Relaxed structures from a DFT study of H in place of O at the 180° domain wall on (010) in polar orthorhombic (Pca21) HfO2

They can include metastable forms and reference structures, such as a clean host or a free molecule. Learned potentials proposed many of the starting structures, and made any amorphous part.

The defect with the wall at one place (HHf72O143, charge +1), relaxed in r2SCAN+rVV10:
216
Lattice="5.0433 5.2312 0 -5.0433 5.2312 0 -0.0006 0.0002 45.3435" pbc="T T T"
O -1.306 1.549 0.009
O 1.217 3.772 0.014
O -3.824 6.305 0.001
O 1.219 6.305 0.001
O -1.306 6.78 0.009
O 1.217 9.003 0.014
Hf 0.035 2.521 1.221
Hf -2.494 5.317 1.218
Hf 2.549 5.317 1.218
Hf 0.035 7.753 1.221
O 1.754 1.879 2.243
O -0.765 5.944 2.238
O 4.278 5.945 2.238
O 1.754 7.11 2.243
O -0.839 3.361 2.837
O -3.359 4.463 2.837
O 1.685 4.463 2.837
O -0.839 8.592 2.837
Hf -2.571 2.756 3.886
Hf 2.472 2.756 3.886
Hf -0.05 5.067 3.883
Hf -0.05 10.298 3.883
O -1.301 1.396 4.876
O -3.822 6.422 4.877
O 1.221 6.422 4.877
O -1.301 6.627 4.876
O 1.228 3.813 5.254
O -1.293 4.005 5.254
O 3.75 4.004 5.254
O 1.228 9.044 5.254
Hf -0.037 2.435 6.226
Hf -2.56 5.379 6.227
Hf 2.484 5.379 6.227
Hf -0.037 7.667 6.226
O 1.784 1.905 7.221
O -0.737 5.907 7.221
O 4.306 5.906 7.221
O 1.784 7.136 7.221
O -0.737 3.285 7.938
O -3.257 4.523 7.938
O 1.786 4.523 7.938
O -0.737 8.516 7.938
Hf -2.565 2.765 8.906
Hf 2.479 2.765 8.906
Hf -0.043 5.04 8.904
Hf -0.044 10.272 8.905
O -1.311 1.366 9.887
O -3.831 6.436 9.887
O 1.212 6.435 9.887
O -1.311 6.597 9.889
O 1.224 3.817 10.294
O -1.296 3.984 10.293
O 3.747 3.984 10.294
O 1.224 9.049 10.294
Hf -0.046 2.422 11.233
Hf -2.567 5.375 11.235
Hf 2.476 5.376 11.236
Hf -0.044 7.653 11.235
O 1.781 1.895 12.24
O -0.738 5.898 12.24
O 4.305 5.898 12.239
O 1.785 7.129 12.238
O -0.724 3.271 12.963
O -3.244 4.521 12.965
O 1.797 4.52 12.964
O -0.724 8.503 12.964
Hf -2.557 2.758 13.917
Hf 2.484 2.758 13.915
Hf -0.038 5.031 13.916
Hf -0.034 10.265 13.914
O -1.307 1.36 14.913
O -3.827 6.426 14.919
O 1.213 6.427 14.907
O -1.311 6.592 14.912
O 1.235 3.802 15.316
O -1.288 3.981 15.314
O 3.757 3.981 15.309
O 1.235 9.037 15.316
Hf 2.483 5.362 16.243
Hf -0.046 7.652 16.241
Hf -0.042 2.415 16.254
Hf -2.563 5.364 16.252
O 1.754 1.865 17.305
O -0.752 5.909 17.272
O 4.287 5.902 17.279
O 1.756 7.101 17.267
O -0.729 3.278 17.969
O -3.236 4.514 17.985
O 1.805 4.501 17.97
O -0.716 8.512 17.974
Hf -2.549 2.724 18.909
Hf 2.527 2.744 18.937
Hf 0.002 5.037 18.91
Hf -0.005 10.27 18.938
O -1.29 1.391 19.942
O 1.238 6.368 19.973
O -1.282 6.604 19.967
O -3.811 6.38 20.071
O 1.266 3.737 20.316
O -1.257 4.002 20.305
O 3.786 4.019 20.312
O 1.261 8.961 20.298
Hf -0.083 2.461 21.265
Hf -2.527 5.275 21.27
Hf 2.495 5.334 21.305
Hf -0.039 7.668 21.31
H 1.639 1.859 22.375
O -0.969 6.031 22.444
O 4.224 5.999 22.357
O 1.647 7.014 22.401
O -0.806 3.338 22.91
O 1.704 4.388 22.9
O -3.351 4.506 22.898
O -0.818 8.566 22.926
Hf -2.509 2.689 23.993
Hf 2.564 2.685 24.04
Hf 0.044 5.124 23.964
Hf -0.001 10.349 23.976
O -3.74 6.358 25.014
O 1.267 6.354 25.126
O -1.254 1.485 25.175
O 1.181 3.66 25.203
O -1.343 4.193 25.154
O 3.663 4.162 25.164
O -1.269 6.733 25.25
O 1.178 8.906 25.176
Hf -2.647 5.192 26.404
Hf 2.372 5.162 26.439
Hf -0.187 2.754 26.456
Hf -0.139 7.985 26.465
O -1.874 3.418 27.425
O 0.654 4.543 27.425
O -4.383 4.565 27.393
O 3.205 3.416 27.453
O 0.799 1.874 27.964
O -1.744 6.057 27.994
O 3.313 6.08 27.973
O 0.791 7.103 27.996
Hf -0.043 0.19 29.081
Hf -0.048 5.423 29.099
Hf -2.563 7.731 29.097
Hf 2.481 7.736 29.102
O 1.187 3.849 30.048
O 1.185 9.084 30.04
O -1.334 4.073 30.051
O 3.712 4.079 30.053
O -1.306 1.442 30.416
O -3.833 6.479 30.411
O 1.215 6.484 30.423
O -1.308 6.674 30.426
Hf -0.061 2.817 31.441
Hf -2.586 5.104 31.439
Hf 2.46 5.102 31.439
Hf -0.061 8.053 31.441
O -1.888 3.338 32.391
O 3.158 3.339 32.395
O -4.405 4.579 32.393
O 0.636 4.578 32.394
O 0.66 1.949 33.104
O -1.864 5.963 33.106
O 3.182 5.965 33.104
O 0.656 7.183 33.107
Hf -0.045 0.2 34.12
Hf -0.045 5.431 34.118
Hf -2.565 7.711 34.118
Hf 2.477 7.712 34.117
O 1.205 3.868 35.06
O -1.316 4.039 35.06
O 3.728 4.04 35.061
O 1.205 9.1 35.06
O -1.302 1.42 35.462
O -3.823 6.487 35.463
O 1.221 6.487 35.463
O -1.302 6.651 35.464
Hf -0.047 2.813 36.45
Hf -2.569 5.09 36.448
Hf 2.473 5.09 36.449
Hf -0.047 8.045 36.45
O -1.876 3.332 37.415
O 3.167 3.332 37.415
O -4.396 4.569 37.416
O 0.647 4.569 37.416
O 0.648 1.947 38.131
O -1.872 5.95 38.131
O 3.171 5.951 38.131
O 0.648 7.178 38.131
Hf -0.052 0.187 39.129
Hf -0.052 5.419 39.129
Hf -2.573 7.707 39.127
Hf 2.47 7.707 39.127
O 1.203 3.849 40.1
O -1.318 4.041 40.099
O 3.725 4.041 40.099
O 1.203 9.08 40.1
O -1.31 1.432 40.476
O -3.831 6.458 40.477
O 1.212 6.458 40.477
O -1.31 6.663 40.476
Hf -0.04 2.787 41.472
Hf -2.562 5.098 41.468
Hf 2.481 5.098 41.468
Hf -0.04 8.018 41.472
O -1.776 3.39 42.516
O 3.268 3.39 42.516
O -4.295 4.494 42.515
O 0.748 4.494 42.515
O 0.676 1.91 43.115
O -1.843 5.975 43.111
O 3.201 5.975 43.111
O 0.676 7.141 43.115
Hf 2.406 2.537 44.137
Hf -0.124 5.333 44.134
Hf 4.919 5.333 44.134
Hf 2.406 7.768 44.137
O -1.308 4.082 45.338
O 3.735 4.082 45.338

The defect with the wall at one place (HHf72O143, charge +1), relaxed in r2SCAN+rVV10:
216
Lattice="5.0433 5.2312 0 -5.0433 5.2312 0 -0.0006 0.0002 45.3435" pbc="T T T"
O -1.308 1.546 0.006
O 1.213 3.768 0.007
O -1.309 4.079 0.005
O 3.734 4.079 0.005
O -3.829 6.301 0.005
O 1.214 6.301 0.005
O -1.308 6.777 0.006
O 1.213 8.999 0.007
Hf 0.028 2.524 1.22
Hf -2.495 5.32 1.22
Hf 2.549 5.32 1.22
Hf 0.028 7.755 1.22
O 1.752 1.888 2.241
O -0.77 5.954 2.241
O 4.274 5.954 2.241
O 1.752 7.119 2.241
O -0.842 3.37 2.838
O -3.363 4.472 2.838
O 1.68 4.472 2.838
O -0.841 8.601 2.838
Hf -2.575 2.766 3.885
Hf 2.468 2.766 3.885
Hf -0.054 5.076 3.885
Hf -0.053 10.308 3.885
O -1.305 1.408 4.877
O -3.826 6.434 4.877
O 1.217 6.434 4.877
O -1.304 6.639 4.877
O 1.224 3.825 5.254
O -1.297 4.016 5.254
O 3.746 4.016 5.254
O 1.224 9.056 5.254
Hf -0.041 2.448 6.226
Hf -2.563 5.392 6.227
Hf 2.48 5.392 6.227
Hf -0.041 7.68 6.226
O 1.781 1.919 7.221
O -0.741 5.921 7.221
O 4.303 5.921 7.221
O 1.781 7.151 7.221
O -0.74 3.301 7.938
O -3.261 4.539 7.938
O 1.782 4.539 7.938
O -0.74 8.532 7.938
Hf -2.569 2.782 8.905
Hf 2.475 2.782 8.906
Hf -0.047 5.057 8.905
Hf -0.047 10.288 8.905
O -1.314 1.384 9.887
O -3.835 6.454 9.887
O 1.208 6.454 9.887
O -1.314 6.615 9.888
O 1.221 3.836 10.294
O -1.301 4.002 10.293
O 3.742 4.001 10.294
O 1.221 9.068 10.294
Hf -0.049 2.441 11.234
Hf -2.57 5.396 11.234
Hf 2.473 5.396 11.235
Hf -0.048 7.673 11.235
O 1.78 1.917 12.239
O -0.74 5.918 12.239
O 4.304 5.917 12.237
O 1.784 7.151 12.237
O -0.726 3.292 12.964
O -3.246 4.543 12.965
O 1.795 4.542 12.964
O -0.725 8.525 12.964
Hf -2.56 2.781 13.916
Hf 2.482 2.781 13.914
Hf -0.04 5.053 13.916
Hf -0.037 10.287 13.915
O -1.309 1.382 14.909
O -3.829 6.452 14.915
O 1.212 6.452 14.904
O -1.312 6.614 14.909
O 1.233 3.829 15.317
O -1.29 4.002 15.315
O 3.754 4.002 15.31
O 1.233 9.064 15.316
Hf -2.563 5.392 16.249
Hf 2.482 5.389 16.242
Hf -0.045 7.676 16.241
Hf -0.042 2.438 16.252
O 1.767 1.899 17.294
O -0.739 5.927 17.262
O 4.3 5.92 17.268
O 1.771 7.138 17.254
O -0.723 3.298 17.975
O -3.233 4.546 17.988
O 1.806 4.535 17.977
O -0.712 8.535 17.978
Hf -2.558 2.759 18.91
Hf 2.515 2.779 18.94
Hf -0.008 5.059 18.912
Hf -0.012 10.291 18.939
O -1.293 1.401 19.917
O 1.236 6.417 19.941
O -1.289 6.621 19.937
O -3.806 6.435 20.045
O 1.257 3.791 20.34
O -1.271 4.003 20.314
O 3.779 4.022 20.319
O 1.257 9.027 20.31
Hf -0.082 2.466 21.25
Hf -2.514 5.325 21.257
Hf 2.505 5.384 21.29
Hf -0.021 7.675 21.29
H 1.769 1.929 22.31
O -0.795 5.959 22.31
O 4.336 5.954 22.277
O 1.785 7.132 22.296
O -0.735 3.323 22.961
O 1.768 4.466 22.95
O -3.264 4.575 22.958
O -0.764 8.561 22.961
Hf -2.545 2.782 23.986
Hf -0.028 5.08 23.986
Hf -0.027 10.315 23.976
Hf 2.522 2.82 24.054
O 1.256 6.438 24.947
O -3.781 6.475 24.894
O -1.272 1.42 24.95
O -1.261 6.657 24.969
O 1.231 3.84 25.341
O -1.293 4.044 25.312
O 3.736 4.032 25.316
O 1.221 9.066 25.309
Hf -0.043 2.479 26.342
Hf -2.559 5.396 26.337
Hf 2.482 5.399 26.356
Hf -0.024 7.702 26.354
O 1.711 1.883 27.335
O 4.241 5.982 27.346
O -0.814 5.982 27.361
O 1.714 7.111 27.358
O -0.782 3.349 27.96
O -3.303 4.513 27.953
O 1.743 4.517 27.972
O -0.785 8.582 27.957
Hf -2.506 2.717 29.02
Hf 2.53 2.711 29.011
Hf 0.011 5.149 29.019
Hf 0.011 10.377 29.013
O -1.27 1.477 30.169
O 1.171 3.683 30.203
O -1.35 4.173 30.202
O 3.693 4.17 30.199
O -3.792 6.38 30.164
O 1.249 6.383 30.177
O -1.273 6.71 30.172
O 1.172 8.919 30.198
Hf -0.148 2.711 31.45
Hf -2.671 5.149 31.448
Hf 2.375 5.143 31.448
Hf -0.146 7.941 31.446
O -1.858 3.357 32.444
O 3.188 3.356 32.445
O 0.665 4.498 32.445
O 0.665 9.73 32.443
O 0.78 1.835 33.005
O -1.744 6.017 33.009
O 3.3 6.018 33.006
O 0.776 7.069 33.009
Hf -0.046 0.154 34.106
Hf -0.045 5.386 34.106
Hf -2.566 7.7 34.106
Hf 2.475 7.7 34.105
O 1.191 3.814 35.071
O -1.331 4.039 35.072
O 3.712 4.039 35.072
O 1.19 9.046 35.071
O -1.313 1.41 35.439
O -3.835 6.444 35.439
O 1.208 6.444 35.44
O -1.313 6.641 35.44
Hf -0.061 2.782 36.451
Hf -2.583 5.071 36.451
Hf 2.46 5.071 36.452
Hf -0.061 8.013 36.452
O -1.876 3.313 37.422
O 3.167 3.313 37.422
O 0.646 4.539 37.422
O 0.646 9.771 37.422
O 0.656 1.917 38.122
O -1.865 5.935 38.123
O 3.178 5.935 38.122
O 0.656 7.148 38.123
Hf -0.055 0.164 39.128
Hf -0.055 5.395 39.128
Hf -2.577 7.688 39.128
Hf 2.466 7.688 39.128
O 1.199 3.827 40.102
O -1.323 4.024 40.102
O 3.721 4.024 40.102
O 1.199 9.059 40.102
O -1.314 1.415 40.475
O -3.836 6.437 40.475
O 1.208 6.437 40.475
O -1.314 6.646 40.475
Hf -0.044 2.769 41.472
Hf -2.566 5.082 41.471
Hf 2.478 5.082 41.471
Hf -0.044 8 41.472
O -1.776 3.375 42.518
O -4.298 4.476 42.518
O 0.746 4.476 42.518
O -1.776 8.606 42.518
O 0.676 1.891 43.112
O -1.845 5.96 43.112
O 3.198 5.96 43.112
O 0.676 7.122 43.112
Hf 2.399 2.527 44.137
Hf -0.124 5.322 44.136
Hf 4.919 5.322 44.136
Hf 2.399 7.758 44.136
